Relaxed structures from a DFT study of a Si vacancy near the interface of pseudomorphic Si0.75Ge0.25 on Si(001)

They can include metastable forms and reference structures, such as a clean host or a free molecule. Learned potentials proposed many of the starting structures, and made any amorphous part.

A periodic cell (Ge30Si209), relaxed in r2SCAN:
239
Lattice="12.174 0 0 0 12.174 0 0 0 32.9198" pbc="T T T"
Si 7.916 0.594 0.661
Si 11.566 1.85 0.674
Si 3.039 3.024 0.694
Si 6.678 4.274 0.66
Ge 10.343 5.472 0.693
Si 1.831 6.679 0.694
Si 5.473 7.919 0.684
Ge 9.126 9.137 0.684
Ge 0.63 10.307 0.675
Si 4.269 11.559 0.696
Si 2.408 4.844 2.049
Si 6.106 6.098 2.034
Ge 0.013 0.022 2.076
Si 3.661 1.209 2.068
Ge 7.312 2.437 2.064
Si 10.969 3.63 2.09
Si 9.752 7.309 2.098
Si 1.231 8.476 2.095
Si 4.859 9.732 2.071
Si 8.473 10.975 2.068
Ge 4.252 5.491 3.428
Si 7.912 6.705 3.42
Si 6.673 10.348 3.449
Si 1.865 0.605 3.46
Si 5.473 1.792 3.451
Si 9.163 3.025 3.465
Si 0.603 4.27 3.451
Si 11.58 7.89 3.465
Si 3.042 9.13 3.457
Ge 10.306 11.563 3.486
Ge 8.534 4.875 4.845
Si 3.614 7.313 4.836
Si 7.296 8.51 4.782
Si 10.972 9.705 4.824
Si 2.467 10.968 4.821
Si 6.09 12.172 4.833
Si 9.721 1.239 4.887
Ge 1.211 2.43 4.865
Ge 4.872 3.621 4.871
Si 0.005 6.073 4.851
Si 7.889 0.635 6.222
Si 1.823 6.678 6.223
Ge 5.482 7.879 6.204
Ge 9.134 9.074 6.202
Ge 0.619 10.362 6.222
Si 4.263 11.609 6.2
Si 11.535 1.82 6.269
Si 3.033 3.044 6.282
Si 6.71 4.249 6.261
Si 10.382 5.46 6.25
Si -0.001 0.022 7.646
Si 3.658 1.219 7.623
Si 7.305 2.434 7.624
Si 10.957 3.645 7.642
Si 2.43 4.872 7.627
Si 6.083 6.049 7.63
Si 9.722 7.243 7.623
Si 1.209 8.494 7.587
Ge 4.884 9.78 7.603
Ge 8.539 10.97 7.617
Si 1.834 0.624 8.996
Si 5.479 1.848 8.989
Si 9.126 3.025 9.007
Si 0.613 4.261 9.007
Si 4.263 5.439 8.996
Si 7.905 6.644 8.989
Ge 11.555 7.911 9.009
Ge 3.008 9.138 9.006
Si 6.712 10.349 9.011
Si 10.374 11.57 9.032
Ge 6.119 0.021 10.392
Si 9.73 1.207 10.384
Si 1.252 2.447 10.369
Si 4.867 3.638 10.394
Si 8.484 4.836 10.372
Si 0.024 6.071 10.394
Ge 3.661 7.263 10.417
Ge 7.318 8.502 10.394
Si 10.953 9.758 10.423
Si 2.38 10.981 10.383
Si 7.951 0.622 11.811
Ge 11.591 1.792 11.762
Si 3.044 3.047 11.772
Si 6.685 4.244 11.777
Ge 10.319 5.505 11.751
Si 1.81 6.668 11.802
Si 5.5 7.866 11.809
Si 9.141 9.161 11.803
Si 0.61 10.338 11.782
Ge 4.222 11.572 11.778
Si 1.24 8.518 13.138
Si 3.607 1.233 13.167
Si 7.313 2.439 13.163
Ge 10.956 3.656 13.193
Si 2.446 4.859 13.162
Si 6.095 6.054 13.18
Si 9.699 7.333 13.163
Ge 4.88 9.704 13.2
Si 8.538 10.974 13.19
Si 0.015 12.13 13.182
Si 1.828 0.568 14.547
Si 0.648 4.256 14.541
Si 4.26 5.469 14.546
Ge 11.559 7.941 14.53
Ge 5.459 1.811 14.566
Si 9.095 3.07 14.562
Si 7.906 6.696 14.554
Si 3.019 9.096 14.57
Si 6.729 10.349 14.575
Si 10.37 11.564 14.558
Ge 1.233 2.421 15.942
Si 8.519 4.885 15.937
Si 3.65 7.284 15.929
Si 7.307 8.516 15.933
Si 2.429 10.927 15.927
Ge 9.742 1.241 15.955
Si 4.861 3.676 15.951
Ge 0.027 6.07 15.951
Si 10.957 9.764 15.953
Si 6.064 12.121 15.966
Si 7.881 0.59 17.305
Si 3.066 3.051 17.34
Si 6.695 4.268 17.298
Si 10.339 5.468 17.325
Si 1.863 6.695 17.344
Si 5.471 7.904 17.296
Si 9.133 9.125 17.298
Si 0.617 10.347 17.317
Si 4.231 11.495 17.338
Si 11.582 1.878 17.38
Si 7.321 2.435 18.644
Si -0.001 0.006 18.67
Si 3.662 1.193 18.659
Si 2.447 4.875 18.718
Si 6.085 6.089 18.664
Si 9.742 7.302 18.666
Si 1.22 8.513 18.701
Si 4.809 9.647 18.742
Si 8.491 10.943 18.652
Si 11.008 3.73 18.763
Si 1.831 0.605 20.023
Si 5.511 1.785 19.997
Si 9.14 3.058 20.022
Si 7.913 6.695 20.009
Si 11.552 7.932 20.049
Si 6.672 10.312 20.019
Si 10.313 11.59 19.995
Si 4.287 5.448 20.06
Si 0.661 4.423 20.192
Si 2.992 8.964 20.189
Si 10.902 9.777 21.346
Si 9.736 1.229 21.372
Si 1.242 2.461 21.383
Si 4.926 3.598 21.351
Si 8.539 4.885 21.366
Si 7.281 8.496 21.371
Si 2.415 10.924 21.384
Si 6.09 12.146 21.371
Si 0.095 6.351 21.643
Si 3.56 7.033 21.646
Si 7.914 0.599 22.724
Si 11.575 1.835 22.716
Si 3.095 3.052 22.712
Si 6.725 4.255 22.731
Si 10.354 5.522 22.738
Si 5.471 7.859 22.746
Si 9.103 9.124 22.729
Si 0.557 10.333 22.71
Si 4.253 11.548 22.72
Si 2.596 5.08 23.796
Si 1.058 8.308 23.8
Si 3.669 1.212 24.077
Si 7.331 2.429 24.082
Si 10.99 3.683 24.062
Si 6.133 6.071 24.11
Si 9.694 7.307 24.107
Si 4.837 9.7 24.065
Si 8.498 10.947 24.085
Si 12.157 12.172 24.077
Si 0.723 4.389 25.256
Si 2.93 8.998 25.258
Si 1.826 0.606 25.411
Si 5.496 1.815 25.431
Si 9.164 3.051 25.431
Si 4.277 5.469 25.397
Si 11.549 7.913 25.398
Si 6.664 10.327 25.433
Si 10.332 11.567 25.435
Si 7.915 6.688 25.48
Si 1.255 2.51 26.692
Si 0.019 6.089 26.742
Si 3.633 7.294 26.737
Si 2.399 10.878 26.69
Si 9.745 1.224 26.794
Si 4.873 3.642 26.773
Si 8.537 4.855 26.807
Si 7.291 8.52 26.806
Si 10.955 9.739 26.776
Si 6.082 12.157 26.79
Si 7.91 0.604 28.148
Si 11.602 1.869 28.095
Si 3.046 3.045 28.125
Si 6.692 4.253 28.145
Si 10.377 5.467 28.133
Si 1.828 6.693 28.126
Si 5.449 7.908 28.128
Si 9.132 9.126 28.145
Si 0.612 10.339 28.124
Si 4.226 11.518 28.094
Si 0.024 0.021 29.463
Si 3.634 1.192 29.468
Si 7.293 2.425 29.509
Si 10.97 3.651 29.507
Si 2.437 4.87 29.494
Si 6.069 6.082 29.494
Si 9.746 7.293 29.492
Si 1.223 8.518 29.495
Si 4.86 9.729 29.492
Si 8.528 10.956 29.508
Si 7.904 6.691 30.846
Si 10.369 11.584 30.841
Si 1.829 0.604 30.862
Si 5.459 1.806 30.856
Si 9.129 3.035 30.86
Si 0.623 4.261 30.869
Si 4.253 5.472 30.872
Si 11.569 7.906 30.853
Si 3.049 9.119 30.867
Si 6.689 10.344 30.856
Si 9.748 1.216 32.232
Si 1.224 2.432 32.232
Si 4.851 3.637 32.231
Si 8.495 4.862 32.209
Si 0.021 6.094 32.225
Si 3.649 7.297 32.245
Si 7.278 8.509 32.212
Si 10.962 9.742 32.189
Si 2.471 10.956 32.218
Si 6.083 12.164 32.231

A periodic cell (Ge30Si209, charge +1, net moment 1 μB), relaxed in r2SCAN:
239
Lattice="12.174 0 0 0 12.174 0 0 0 32.9198" pbc="T T T"
Si 7.916 0.613 0.687
Si 11.572 1.879 0.679
Si 3.041 3.05 0.706
Si 6.679 4.301 0.684
Ge 10.342 5.491 0.703
Si 1.834 6.698 0.709
Si 5.472 7.938 0.707
Ge 9.127 9.146 0.708
Ge 0.634 10.324 0.69
Si 4.272 11.579 0.715
Ge 0.02 0.046 2.08
Si 3.662 1.231 2.078
Ge 7.309 2.457 2.081
Si 10.968 3.649 2.099
Si 2.41 4.865 2.063
Si 6.107 6.12 2.056
Si 9.754 7.321 2.116
Si 1.234 8.494 2.108
Si 4.861 9.751 2.088
Si 8.477 10.99 2.084
Ge 4.252 5.506 3.442
Si 7.915 6.719 3.437
Si 1.868 0.623 3.467
Si 5.472 1.809 3.462
Si 9.165 3.041 3.474
Si 0.604 4.287 3.458
Si 11.584 7.905 3.475
Si 3.045 9.146 3.468
Si 6.677 10.363 3.461
Ge 10.314 11.582 3.491
Si 6.092 0.012 4.84
Si 3.616 7.328 4.845
Si 7.3 8.525 4.793
Si 10.978 9.722 4.827
Si 2.469 10.984 4.826
Si 9.724 1.254 4.892
Ge 1.211 2.446 4.869
Ge 4.872 3.635 4.88
Ge 8.536 4.887 4.854
Si 0.008 6.088 4.858
Si 7.893 0.646 6.225
Si 1.827 6.689 6.228
Ge 5.485 7.89 6.208
Ge 9.141 9.088 6.203
Ge 0.624 10.373 6.225
Si 4.266 11.621 6.204
Si 11.539 1.831 6.272
Si 3.033 3.055 6.286
Si 6.712 4.259 6.266
Si 10.386 5.471 6.254
Si 0.003 0.032 7.646
Si 3.66 1.23 7.623
Si 7.308 2.444 7.624
Si 10.962 3.655 7.642
Si 2.433 4.883 7.629
Si 6.085 6.059 7.63
Si 9.727 7.255 7.621
Si 1.213 8.504 7.588
Ge 4.886 9.79 7.604
Ge 8.543 10.981 7.617
Si 1.838 0.63 8.995
Si 5.482 1.856 8.985
Si 9.131 3.032 9.002
Si 0.618 4.267 9.007
Si 4.267 5.447 8.994
Si 7.91 6.652 8.98
Ge 11.56 7.916 9.007
Ge 3.012 9.145 9.005
Si 6.716 10.356 9.005
Si 10.38 11.576 9.028
Ge 6.122 0.027 10.381
Si 9.736 1.213 10.374
Si 1.257 2.452 10.366
Si 4.872 3.646 10.388
Si 8.491 4.845 10.361
Si 0.029 6.076 10.391
Ge 3.663 7.269 10.414
Ge 7.319 8.505 10.383
Si 10.957 9.76 10.417
Si 2.383 10.986 10.38
Ge 10.326 5.504 11.743
Si 7.957 0.625 11.793
Ge 11.595 1.794 11.752
Si 3.051 3.051 11.767
Si 6.694 4.253 11.761
Si 1.814 6.67 11.799
Si 5.504 7.87 11.8
Si 9.142 9.155 11.787
Si 0.612 10.339 11.775
Ge 4.229 11.575 11.767
Si 7.328 2.449 13.136
Si 1.243 8.52 13.132
Si 3.62 1.236 13.155
Ge 10.96 3.654 13.184
Si 2.451 4.859 13.158
Si 6.1 6.058 13.166
Si 9.7 7.329 13.151
Ge 4.885 9.709 13.188
Si 8.535 10.968 13.162
Si 0.015 12.131 13.17
Si 1.835 0.566 14.523
Ge 5.485 1.821 14.535
Si 9.101 3.064 14.549
Si 0.651 4.25 14.532
Si 4.27 5.468 14.535
Si 7.91 6.69 14.541
Ge 11.557 7.938 14.517
Si 10.36 11.55 14.529
Si 3.026 9.098 14.557
Si 6.738 10.35 14.557
Ge 9.726 1.214 15.925
Ge 1.237 2.407 15.925
Si 4.877 3.67 15.93
Si 8.515 4.874 15.925
Ge 0.021 6.065 15.936
Si 3.663 7.286 15.912
Si 7.318 8.515 15.913
Si 10.949 9.762 15.933
Si 2.438 10.933 15.907
Si 6.094 12.142 15.934
Si 7.89 0.581 17.321
Si 11.569 1.819 17.326
Si 3.082 3.038 17.308
Si 6.7 4.251 17.298
Si 10.332 5.457 17.308
Si 1.868 6.69 17.311
Si 5.489 7.905 17.273
Si 9.134 9.121 17.292
Si 0.613 10.347 17.282
Si 4.259 11.542 17.278
Si 6.095 6.082 18.648
Si 1.231 8.521 18.648
Si 4.872 9.722 18.645
Si 3.667 1.196 18.652
Si 7.294 2.412 18.672
Si 10.957 3.647 18.675
Si 2.452 4.856 18.664
Si 9.742 7.298 18.66
Si 8.523 10.932 18.675
Si 0.008 12.158 18.664
Si 1.837 0.598 20.015
Si 5.47 1.782 20.047
Si 9.13 3.024 20.021
Si 0.625 4.258 20.026
Si 4.279 5.459 20.015
Si 7.914 6.688 20.023
Si 11.583 7.907 20.015
Si 3.052 9.12 20.016
Si 6.687 10.326 20.029
Si 10.36 11.548 20.031
Si 9.732 1.198 21.381
Si 1.22 2.42 21.375
Si 4.879 3.632 21.379
Si 8.533 4.859 21.372
Si 0.013 6.093 21.386
Si 3.672 7.288 21.365
Si 7.302 8.512 21.392
Si 10.97 9.714 21.395
Si 2.446 10.945 21.379
Si 6.064 12.115 21.428
Si 7.903 0.585 22.746
Si 11.561 1.817 22.732
Si 3.05 3.019 22.73
Si 6.715 4.235 22.729
Si 10.364 5.473 22.737
Si 9.133 9.122 22.747
Si 1.872 6.69 22.754
Si 5.469 7.888 22.764
Si 0.645 10.348 22.767
Si 4.221 11.477 22.827
Si 12.156 -0.001 24.102
Si 3.644 1.197 24.105
Si 7.309 2.419 24.097
Si 10.964 3.645 24.096
Si 2.453 4.846 24.093
Si 6.126 6.06 24.082
Si 9.773 7.304 24.089
Si 1.252 8.508 24.101
Si 8.488 10.935 24.102
Si 4.769 9.6 24.213
Si 0.615 4.268 25.45
Si 4.28 5.5 25.43
Si 1.81 0.613 25.46
Si 5.472 1.831 25.45
Si 9.134 3.041 25.453
Si 7.94 6.699 25.457
Si 11.608 7.934 25.478
Si 6.641 10.321 25.476
Si 10.322 11.561 25.462
Si 3.68 7.421 26.639
Si 6.076 0.004 26.814
Si 9.737 1.222 26.819
Si 1.213 2.448 26.818
Si 4.875 3.665 26.811
Si 8.534 4.87 26.812
Si 0.012 6.093 26.813
Si 7.33 8.525 26.819
Si 10.961 9.754 26.823
Si 2.414 10.968 26.798
Si 1.869 6.787 28.078
Si 5.46 7.953 28.114
Si 7.905 0.616 28.171
Si 11.565 1.839 28.177
Si 3.047 3.066 28.161
Si 6.698 4.273 28.166
Si 10.354 5.486 28.174
Si 9.142 9.143 28.184
Si 0.616 10.367 28.169
Si 4.243 11.569 28.153
Si 0.006 0.02 29.533
Si 3.647 1.234 29.525
Si 7.299 2.443 29.532
Si 10.961 3.667 29.539
Si 2.461 4.93 29.477
Si 6.061 6.107 29.497
Si 9.742 7.311 29.529
Si 1.232 8.544 29.516
Si 4.868 9.752 29.513
Si 8.523 10.972 29.536
Si 1.831 0.626 30.892
Si 5.473 1.84 30.895
Si 9.126 3.055 30.891
Si 0.633 4.306 30.859
Si 4.257 5.506 30.884
Si 7.892 6.721 30.866
Si 11.575 7.92 30.873
Si 3.057 9.142 30.885
Si 6.69 10.363 30.884
Si 10.352 11.588 30.89
Si 1.232 2.47 32.235
Si 8.486 4.885 32.226
Si 0.025 6.113 32.242
Si 7.275 8.53 32.24
Si 10.961 9.749 32.218
Si 2.477 10.977 32.24
Si 6.086 0.011 32.255
Si 9.744 1.235 32.26
Si 4.855 3.671 32.252
Si 3.652 7.322 32.264

A periodic cell (Ge30Si209, charge +1, net moment 1 μB), relaxed in r2SCAN:
239
Lattice="12.174 0 0 0 12.174 0 0 0 32.9198" pbc="T T T"
Si 7.92 0.593 0.682
Si 11.568 1.843 0.693
Si 3.042 3.023 0.709
Si 6.683 4.274 0.682
Ge 10.345 5.468 0.714
Si 1.833 6.676 0.71
Si 5.475 7.918 0.704
Ge 9.124 9.128 0.713
Ge 0.633 10.302 0.693
Si 4.279 11.555 0.709
Ge 0.016 0.018 2.09
Si 3.666 1.207 2.078
Ge 7.313 2.437 2.081
Si 10.971 3.626 2.104
Si 2.411 4.843 2.062
Si 6.108 6.099 2.051
Si 9.751 7.302 2.12
Si 1.233 8.473 2.109
Si 4.862 9.732 2.087
Si 8.476 10.974 2.086
Ge 4.251 5.493 3.439
Si 7.911 6.704 3.437
Si 1.869 0.606 3.467
Si 5.473 1.794 3.462
Si 9.165 3.026 3.477
Si 0.605 4.271 3.46
Si 11.582 7.891 3.477
Si 3.043 9.132 3.466
Si 6.674 10.35 3.462
Ge 10.309 11.564 3.498
Si 6.09 0.001 4.842
Si 3.614 7.316 4.842
Si 7.296 8.513 4.792
Si 10.974 9.707 4.831
Si 2.467 10.971 4.827
Si 9.722 1.241 4.894
Ge 1.212 2.431 4.869
Ge 4.871 3.624 4.878
Ge 8.533 4.875 4.855
Si 0.005 6.074 4.857
Si 7.888 0.64 6.226
Si 1.823 6.683 6.227
Ge 5.48 7.885 6.208
Ge 9.135 9.08 6.205
Ge 0.62 10.367 6.225
Si 4.262 11.615 6.204
Si 11.536 1.825 6.272
Si 3.031 3.05 6.285
Si 6.707 4.253 6.265
Si 10.382 5.465 6.254
Si 12.173 0.028 7.646
Si 3.655 1.226 7.623
Si 7.303 2.441 7.624
Si 10.957 3.652 7.641
Si 2.428 4.879 7.627
Si 6.08 6.056 7.628
Si 9.722 7.251 7.622
Si 1.208 8.5 7.587
Ge 4.881 9.787 7.604
Ge 8.538 10.976 7.617
Si 1.831 0.634 8.994
Si 5.475 1.858 8.985
Si 9.124 3.035 9.001
Si 0.611 4.271 9.005
Si 4.26 5.45 8.992
Si 7.903 6.654 8.98
Ge 11.554 7.92 9.006
Ge 3.005 9.149 9.004
Si 6.709 10.359 9.005
Si 10.374 11.579 9.027
Ge 6.114 0.032 10.382
Si 9.728 1.217 10.373
Si 1.248 2.458 10.364
Si 4.864 3.651 10.386
Si 8.484 4.849 10.36
Si 0.022 6.082 10.389
Ge 3.657 7.274 10.411
Ge 7.313 8.51 10.383
Si 10.95 9.767 10.415
Si 2.376 10.992 10.379
Ge 10.317 5.517 11.74
Si 7.947 0.636 11.794
Ge 11.584 1.807 11.752
Si 3.041 3.063 11.762
Si 6.684 4.264 11.758
Si 1.806 6.682 11.795
Si 5.495 7.881 11.798
Si 9.135 9.169 11.786
Si 0.604 10.352 11.774
Ge 4.219 11.587 11.768
Si 7.316 2.462 13.135
Si 9.693 7.345 13.147
Si 1.235 8.534 13.129
Si 3.607 1.251 13.153
Ge 10.948 3.67 13.184
Si 2.442 4.873 13.153
Si 6.09 6.071 13.163
Ge 4.877 9.721 13.186
Si 8.526 10.983 13.163
Si 0.006 12.146 13.169
Si 1.824 0.587 14.525
Ge 5.469 1.842 14.533
Si 9.084 3.087 14.549
Si 0.64 4.27 14.526
Si 4.257 5.489 14.53
Si 7.9 6.712 14.535
Ge 11.549 7.958 14.514
Si 10.351 11.573 14.529
Si 3.016 9.117 14.555
Si 6.725 10.368 14.557
Ge 9.716 1.242 15.924
Ge 1.224 2.434 15.925
Si 4.863 3.695 15.929
Si 8.499 4.903 15.923
Ge 0.012 6.085 15.931
Si 3.651 7.306 15.91
Si 7.307 8.533 15.911
Si 10.941 9.783 15.929
Si 2.427 10.954 15.906
Si 6.077 12.164 15.927
Si 7.872 0.61 17.306
Si 11.559 1.855 17.33
Si 3.068 3.069 17.309
Si 6.678 4.292 17.297
Si 10.321 5.481 17.3
Si 1.855 6.717 17.309
Si 5.474 7.93 17.272
Si 9.125 9.143 17.284
Si 0.602 10.372 17.279
Si 4.245 11.567 17.279
Si 3.654 1.227 18.649
Si 7.288 2.454 18.649
Si 9.735 7.318 18.649
Si 1.215 8.546 18.648
Si 4.858 9.745 18.648
Si 12.167 0.014 18.657
Si 10.948 3.686 18.686
Si 2.435 4.892 18.673
Si 6.063 6.12 18.667
Si 8.505 10.961 18.651
Si 1.82 0.626 20.009
Si 5.471 1.836 20.016
Si 9.117 3.049 20.016
Si 0.62 4.301 20.045
Si 7.907 6.71 20.01
Si 11.565 7.931 20.01
Si 3.031 9.15 20.02
Si 6.684 10.352 20.012
Si 10.337 11.575 20.005
Si 4.235 5.505 20.052
Si 6.077 0.005 21.373
Si 9.728 1.22 21.37
Si 1.21 2.452 21.377
Si 4.865 3.668 21.381
Si 8.512 4.879 21.366
Si 0.008 6.151 21.426
Si 3.606 7.352 21.433
Si 7.301 8.529 21.371
Si 10.955 9.753 21.369
Si 2.416 10.97 21.379
Si 7.905 0.606 22.73
Si 11.556 1.831 22.723
Si 3.039 3.055 22.728
Si 6.7 4.263 22.734
Si 10.345 5.477 22.725
Si 5.481 7.916 22.734
Si 9.134 9.138 22.725
Si 0.594 10.355 22.728
Si 4.244 11.572 22.728
Si 1.801 6.757 22.858
Si 3.641 1.224 24.092
Si 7.304 2.431 24.089
Si 10.961 3.655 24.089
Si 2.443 4.886 24.114
Si 6.116 6.095 24.09
Si 9.812 7.326 24.068
Si 4.795 9.717 24.075
Si 8.492 10.946 24.086
Si 12.158 12.17 24.076
Si 1.812 0.593 25.438
Si 5.478 1.815 25.445
Si 9.137 3.031 25.445
Si 7.964 6.698 25.448
Si 11.692 7.893 25.399
Si 2.955 9.04 25.407
Si 6.654 10.326 25.447
Si 10.335 11.555 25.439
Si 0.621 4.234 25.456
Si 4.295 5.461 25.459
Si 9.739 1.205 26.809
Si 1.222 2.411 26.816
Si 4.883 3.633 26.814
Si 8.537 4.859 26.803
Si 0.043 6.078 26.794
Si 3.642 7.281 26.794
Si 7.314 8.511 26.793
Si 11.016 9.722 26.752
Si 2.397 10.906 26.755
Si 6.074 12.157 26.8
Si 9.161 9.107 28.133
Si 4.247 11.525 28.138
Si 7.909 0.593 28.161
Si 11.567 1.814 28.172
Si 3.051 3.028 28.169
Si 6.706 4.246 28.169
Si 10.358 5.475 28.157
Si 1.844 6.675 28.186
Si 5.487 7.902 28.155
Si 0.613 10.338 28.172
Si 3.645 1.189 29.513
Si 7.306 2.417 29.529
Si 10.97 3.647 29.528
Si 2.446 4.849 29.538
Si 6.081 6.071 29.519
Si 9.747 7.294 29.515
Si 1.227 8.511 29.529
Si 4.872 9.719 29.512
Si 8.543 10.942 29.506
Si 0.006 12.165 29.531
Si 1.832 0.595 30.893
Si 5.475 1.803 30.884
Si 9.132 3.033 30.884
Si 0.621 4.252 30.895
Si 4.264 5.466 30.9
Si 7.908 6.69 30.874
Si 11.571 7.9 30.88
Si 3.059 9.113 30.89
Si 6.707 10.333 30.868
Si 10.356 11.56 30.884
Si 8.5 4.858 32.231
Si 0.022 6.087 32.247
Si 7.281 8.506 32.236
Si 10.957 9.726 32.223
Si 2.478 10.948 32.241
Si 6.096 12.156 32.246
Si 9.748 1.21 32.254
Si 1.224 2.424 32.255
Si 4.861 3.634 32.255
Si 3.655 7.292 32.266

A periodic cell (Ge30Si209, charge +1, net moment 1 μB), relaxed in r2SCAN:
239
Lattice="12.174 0 0 0 12.174 0 0 0 32.9198" pbc="T T T"
Si 7.913 0.617 0.676
Si 11.56 1.87 0.685
Si 3.032 3.048 0.705
Si 6.675 4.301 0.681
Ge 10.337 5.491 0.706
Si 1.825 6.699 0.704
Si 5.466 7.939 0.699
Ge 9.117 9.149 0.706
Ge 0.625 10.324 0.686
Si 4.267 11.579 0.709
Si 6.102 6.121 2.05
Ge 0.009 0.041 2.082
Si 3.656 1.23 2.075
Ge 7.305 2.457 2.076
Si 10.963 3.648 2.099
Si 2.403 4.864 2.058
Si 9.746 7.323 2.114
Si 1.227 8.495 2.104
Si 4.854 9.751 2.082
Si 8.471 10.995 2.079
Ge 4.247 5.507 3.435
Si 7.908 6.72 3.433
Si 1.861 0.621 3.463
Si 5.467 1.808 3.456
Si 9.159 3.04 3.472
Si 0.599 4.286 3.456
Si 11.578 7.905 3.472
Si 3.038 9.146 3.462
Si 6.67 10.364 3.454
Ge 10.305 11.579 3.491
Si 6.086 0.013 4.835
Si 3.611 7.329 4.839
Si 7.294 8.527 4.787
Si 10.971 9.72 4.826
Si 2.463 10.983 4.822
Si 9.718 1.253 4.889
Ge 1.207 2.445 4.865
Ge 4.867 3.636 4.873
Ge 8.53 4.888 4.85
Si 0.002 6.087 4.854
Si 7.887 0.645 6.221
Si 10.381 5.471 6.25
Si 1.822 6.689 6.223
Ge 5.48 7.891 6.203
Ge 9.134 9.086 6.201
Ge 0.619 10.373 6.221
Si 4.261 11.621 6.199
Si 11.534 1.831 6.268
Si 3.03 3.055 6.281
Si 6.706 4.259 6.26
Si 12.172 0.032 7.641
Si 3.656 1.23 7.618
Si 7.303 2.444 7.619
Si 10.958 3.655 7.638
Si 2.429 4.883 7.623
Si 6.08 6.058 7.623
Si 9.721 7.254 7.618
Si 1.208 8.504 7.583
Ge 4.881 9.791 7.599
Ge 8.537 10.979 7.613
Si 1.835 0.63 8.989
Si 5.478 1.856 8.98
Si 9.126 3.032 8.997
Si 0.615 4.267 9.002
Si 4.263 5.447 8.989
Si 7.904 6.65 8.975
Ge 11.555 7.916 9.002
Ge 3.007 9.145 8.999
Si 6.71 10.355 9.002
Si 10.375 11.576 9.022
Ge 6.119 0.028 10.377
Si 9.732 1.213 10.368
Si 1.256 2.453 10.361
Si 4.869 3.646 10.383
Si 8.487 4.844 10.356
Si 0.025 6.076 10.385
Ge 3.659 7.269 10.409
Ge 7.312 8.502 10.379
Si 10.952 9.761 10.41
Si 2.38 10.986 10.374
Ge 11.592 1.793 11.743
Ge 10.322 5.505 11.736
Si 7.952 0.627 11.79
Si 3.05 3.05 11.762
Si 6.69 4.253 11.757
Si 1.811 6.669 11.793
Si 5.499 7.867 11.799
Si 9.136 9.156 11.778
Si 0.608 10.339 11.767
Ge 4.225 11.575 11.762
Si 7.325 2.452 13.135
Si 9.697 7.333 13.141
Si 1.24 8.52 13.123
Si 3.618 1.234 13.152
Ge 10.959 3.653 13.175
Si 2.449 4.859 13.151
Si 6.094 6.053 13.167
Ge 4.881 9.709 13.183
Si 8.529 10.967 13.154
Si 0.012 12.131 13.161
Si 1.831 0.566 14.517
Ge 5.483 1.82 14.536
Si 9.1 3.069 14.543
Si 0.649 4.248 14.522
Si 4.263 5.459 14.537
Si 7.909 6.697 14.533
Ge 11.556 7.939 14.508
Si 10.355 11.55 14.515
Si 3.023 9.097 14.551
Si 6.732 10.353 14.556
Ge 9.723 1.212 15.91
Ge 1.232 2.407 15.917
Si 4.867 3.657 15.94
Si 8.519 4.887 15.915
Ge 0.021 6.064 15.922
Si 3.662 7.284 15.904
Si 7.314 8.52 15.909
Si 10.951 9.766 15.92
Si 2.434 10.933 15.899
Si 6.093 12.141 15.938
Si 7.896 0.587 17.319
Si 11.559 1.821 17.311
Si 3.063 3.017 17.323
Si 6.701 4.263 17.279
Si 10.339 5.466 17.301
Si 1.869 6.682 17.297
Si 5.484 7.909 17.27
Si 9.14 9.129 17.284
Si 0.611 10.347 17.275
Si 4.248 11.543 17.281
Si 7.292 2.43 18.647
Si 6.099 6.089 18.638
Si 1.238 8.515 18.627
Si 4.871 9.731 18.643
Si 3.638 1.164 18.685
Si 10.947 3.643 18.659
Si 2.448 4.853 18.659
Si 9.749 7.314 18.653
Si 8.53 10.93 18.674
Si 0.002 12.162 18.651
Si 5.465 1.812 20.015
Si 9.116 3.036 20.01
Si 0.612 4.242 20.003
Si 4.283 5.464 20.003
Si 7.927 6.699 20.008
Si 11.611 7.912 20.017
Si 3.039 9.115 20.02
Si 6.691 10.34 20.017
Si 10.383 11.56 20.046
Si 1.787 0.537 20.079
Si 9.716 1.213 21.375
Si 1.204 2.417 21.374
Si 4.87 3.645 21.369
Si 8.522 4.868 21.367
Si 0.014 6.069 21.361
Si 3.687 7.29 21.351
Si 7.335 8.528 21.365
Si 11.012 9.725 21.385
Si 2.347 10.839 21.45
Si 6.05 12.157 21.368
Si 7.882 0.603 22.732
Si 11.546 1.823 22.731
Si 3.03 3.057 22.72
Si 6.693 4.264 22.727
Si 10.35 5.487 22.719
Si 1.838 6.726 22.699
Si 5.5 7.925 22.73
Si 9.176 9.154 22.748
Si 4.199 11.549 22.741
Si 1.224 8.622 23.939
Si 12.143 0.005 24.078
Si 3.633 1.228 24.083
Si 7.295 2.44 24.086
Si 10.946 3.662 24.086
Si 2.431 4.89 24.083
Si 6.092 6.095 24.084
Si 9.742 7.309 24.083
Si 4.883 9.751 24.088
Si 8.52 10.972 24.095
Si 1.801 0.618 25.423
Si 5.465 1.837 25.439
Si 9.121 3.054 25.444
Si 0.601 4.286 25.432
Si 4.256 5.499 25.435
Si 7.913 6.708 25.446
Si 11.587 7.997 25.366
Si 3.014 9.184 25.39
Si 10.342 11.589 25.449
Si 6.697 10.362 25.453
Si 6.078 0.017 26.805
Si 9.73 1.241 26.813
Si 1.204 2.455 26.794
Si 4.861 3.667 26.797
Si 8.515 4.882 26.802
Si 0.013 6.141 26.759
Si 3.623 7.333 26.767
Si 7.305 8.534 26.803
Si 10.956 9.763 26.795
Si 2.422 10.982 26.793
Si 10.351 5.517 28.133
Si 1.819 6.728 28.148
Si 5.459 7.939 28.138
Si 7.9 0.629 28.168
Si 11.561 1.851 28.163
Si 3.035 3.063 28.155
Si 6.684 4.277 28.161
Si 9.13 9.149 28.16
Si 0.605 10.37 28.159
Si 4.25 11.584 28.16
Si 0 0.022 29.521
Si 3.644 1.24 29.523
Si 7.29 2.453 29.528
Si 10.959 3.688 29.513
Si 2.428 4.895 29.511
Si 6.061 6.107 29.507
Si 9.731 7.32 29.515
Si 1.215 8.547 29.521
Si 4.863 9.754 29.513
Si 8.518 10.977 29.522
Si 1.823 0.627 30.887
Si 5.467 1.845 30.894
Si 9.124 3.068 30.874
Si 0.611 4.287 30.88
Si 4.247 5.499 30.885
Si 7.892 6.716 30.866
Si 11.559 7.926 30.871
Si 3.047 9.143 30.882
Si 6.687 10.365 30.877
Si 10.348 11.592 30.878
Si 6.082 0.013 32.249
Si 9.741 1.242 32.245
Si 1.215 2.457 32.245
Si 8.486 4.887 32.226
Si 0.014 6.115 32.24
Si 7.271 8.531 32.233
Si 10.949 9.754 32.215
Si 2.468 10.977 32.235
Si 4.849 3.672 32.255
Si 3.643 7.32 32.259
